Relaxed surfaces of SrBa3RaO9 (P4/nmm)

Miller indices refer to the conventional cell with roughly a = 3.8 Å, c = 33.0 Å. A slab's termination, or an adsorbate's site, needn't be the most stable one. Unless it was free, the lattice is the bulk crystal's, which may come from another functional.

A (001) slab (6 Ba, 18 O, 2 Ra and 2 Sr atoms), relaxed in r2SCAN with the first 18 atoms held:
28
Lattice="3.819 0 0 0 3.819 0 0 0 46.8076" pbc="T T F"
O 2.864 2.864 12.865
O 0.955 0.955 14.861
Ra 2.864 2.864 15.615
O 0.955 0.955 16.35
O 2.864 2.864 18.419
Ra 0.955 0.955 19.154
O 2.864 2.864 19.908
O 0.955 0.955 21.905
Ba 2.864 2.864 22.638
O 0.955 0.955 23.385
O 2.864 2.864 25.326
Ba 0.955 0.955 26.059
O 2.864 2.864 26.809
O 0.955 0.955 28.733
Ba 2.864 2.864 29.53
O 0.955 0.955 30.199
O 2.864 2.864 32.528
Sr 0.955 0.955 32.58
O 0.955 0.955 7.971
Ba 2.864 2.864 8.738
O 0.955 0.955 9.461
O 2.864 2.864 11.385
Ba 0.955 0.955 12.13
Sr 2.864 2.864 35.004
O 0.955 0.955 35.063
O 2.864 2.864 37.367
Ba 0.955 0.955 37.999
O 2.864 2.864 38.843

A (001) slab (6 Ba, 18 O, 2 Ra and 2 Sr atoms), relaxed in r2SCAN:
28
Lattice="3.819 0 0 0 3.819 0 0 0 46.6614" pbc="T T F"
O 2.864 2.864 7.971
Ra 0.955 0.955 8.716
O 2.864 2.864 9.467
O 0.955 0.955 11.44
Ba 2.864 2.864 12.175
O 0.955 0.955 12.919
O 2.864 2.864 14.866
Ba 0.955 0.955 15.598
O 2.864 2.864 16.349
O 0.955 0.955 18.272
Ba 2.864 2.864 19.07
O 0.955 0.955 19.739
Sr 0.955 0.955 22.12
O 2.864 2.864 22.067
Sr 2.864 2.864 24.542
O 0.955 0.955 24.594
O 2.864 2.864 26.923
Ba 0.955 0.955 27.592
O 2.864 2.864 28.389
O 0.955 0.955 30.313
Ba 2.864 2.864 31.064
O 0.955 0.955 31.796
O 2.864 2.864 33.742
Ba 0.955 0.955 34.487
O 2.864 2.864 35.222
O 0.955 0.955 37.194
Ra 2.864 2.864 37.945
O 0.955 0.955 38.691

A (001) slab (12 Ba, 36 O, 4 Ra and 4 Sr atoms), relaxed in r2SCAN with the first 28 atoms held:
56
Lattice="3.819 0 0 0 3.819 0 0 0 79.4727" pbc="T T F"
Sr 2.864 2.864 24.541
O 0.955 0.955 24.593
O 2.864 2.864 26.922
Ba 0.955 0.955 27.591
O 2.864 2.864 28.388
O 0.955 0.955 30.312
Ba 2.864 2.864 31.062
O 0.955 0.955 31.795
O 2.864 2.864 33.736
Ba 0.955 0.955 34.482
O 2.864 2.864 35.216
O 0.955 0.955 37.213
Ra 2.864 2.864 37.967
O 0.955 0.955 38.701
O 2.864 2.864 40.771
Ra 0.955 0.955 41.506
O 2.864 2.864 42.26
O 0.955 0.955 44.256
Ba 2.864 2.864 44.99
O 0.955 0.955 45.736
O 2.864 2.864 47.678
Ba 0.955 0.955 48.411
O 2.864 2.864 49.161
O 0.955 0.955 51.085
Ba 2.864 2.864 51.882
O 0.955 0.955 52.551
Sr 0.955 0.955 54.932
O 2.864 2.864 54.88
O 2.864 2.864 7.971
Ra 0.955 0.955 8.716
O 2.864 2.864 9.467
O 0.955 0.955 11.44
Ba 2.864 2.864 12.175
O 0.955 0.955 12.919
O 2.864 2.864 14.866
Ba 0.955 0.955 15.598
O 2.864 2.864 16.349
O 0.955 0.955 18.272
Ba 2.864 2.864 19.07
O 0.955 0.955 19.739
Sr 0.955 0.955 22.12
O 2.864 2.864 22.067
O 0.955 0.955 57.405
Sr 2.864 2.864 57.353
O 2.864 2.864 59.734
Ba 0.955 0.955 60.403
O 2.864 2.864 61.201
O 0.955 0.955 63.124
Ba 2.864 2.864 63.875
O 0.955 0.955 64.607
O 2.864 2.864 66.553
Ba 0.955 0.955 67.298
O 2.864 2.864 68.033
O 0.955 0.955 70.006
Ra 2.864 2.864 70.756
O 0.955 0.955 71.502
